Relaxed structures: Fm-3m ScSe(100) on Fm-3m Au(100)

5 cells of ScSe(100) on 9 of Au(100), with [031] along [011]; the film is strained by +1.1% and +1.1% in the plane and −0.1% along its normal. The learned potential PET-MAD placed the film on the substrate, for up to three pairs of terminations. DFT then relaxed up to 6 Å on each side of the interface, with the rest of the substrate held and the rest of the film rigid, and the same atoms of each slab alone.

The strained slab of Fm-3m ScSe(100) alone (25 Sc and 25 Se atoms), relaxed in r2SCAN+rVV10:
50
Lattice="8.722 0 0 0 8.722 0 0 0 25.6" pbc="T T F"
Se 5.535 0.493 7.15
Se 0.302 2.238 7.15
Se 3.791 3.982 7.15
Se 7.279 5.726 7.15
Se 2.046 7.471 7.15
Sc 2.918 1.365 7.581
Sc 6.407 3.11 7.581
Sc 1.174 4.854 7.581
Sc 4.663 6.599 7.581
Sc 8.152 8.343 7.581
Sc 5.534 0.493 9.928
Sc 0.301 2.238 9.928
Sc 3.79 3.982 9.928
Sc 7.279 5.727 9.928
Sc 2.045 7.471 9.928
Se 2.917 1.366 10.153
Se 6.406 3.11 10.153
Se 1.173 4.855 10.153
Se 4.662 6.599 10.153
Se 8.151 8.344 10.153
Se 5.534 0.498 12.807
Sc 2.917 1.37 12.807
Se 0.3 2.243 12.807
Sc 6.406 3.115 12.807
Se 3.789 3.987 12.807
Sc 1.173 4.859 12.807
Se 7.278 5.731 12.807
Sc 4.662 6.604 12.807
Se 2.045 7.476 12.807
Sc 8.15 8.348 12.807
Se 2.916 1.361 15.451
Se 6.405 3.106 15.451
Se 1.172 4.85 15.451
Se 4.661 6.595 15.451
Se 8.149 8.339 15.451
Sc 5.535 0.489 15.579
Sc 0.302 2.233 15.579
Sc 3.791 3.977 15.579
Sc 7.28 5.722 15.579
Sc 2.046 7.466 15.579
Sc 2.921 1.364 18.014
Sc 6.41 3.108 18.014
Sc 1.177 4.852 18.014
Sc 4.666 6.597 18.014
Sc 8.155 8.341 18.014
Se 5.537 0.49 18.352
Se 0.303 2.235 18.352
Se 3.792 3.979 18.352
Se 7.281 5.723 18.352
Se 2.048 7.468 18.352
